Relaxed structures from a DFT study of a free-standing (01-11) film of 3 cation layers cut from hexagonal (P-3m1) La2O3; indexed on a 3.9 × 3.9 × 6.1 Å cell, bare

They can include metastable forms, forms that only their symmetry keeps from distorting, and reference structures, such as a clean host or a free molecule. Many lattices were held, and may come from another functional. Learned potentials proposed many of the starting structures, and made any amorphous part.

A film (6 La and 9 O atoms), relaxed in r2SCAN+rVV10:
15
Lattice="3.9274 0 0 1.9637 6.9654 0 0 0 21.6" pbc="T T F"
O 3.922 6.92 6.992
La 3.921 1.078 7.594
O 1.962 3.118 7.975
La 3.922 4.879 8.135
O 1.959 5.974 8.808
O 3.923 1.642 9.84
La 1.959 2.799 10.486
O 3.923 4.659 10.8
La 1.96 6.52 11.114
O 1.96 0.711 11.76
O 1.959 3.345 12.792
La 3.923 4.44 13.465
O 1.961 6.202 13.625
La 1.959 1.276 14.006
O 3.923 2.399 14.608
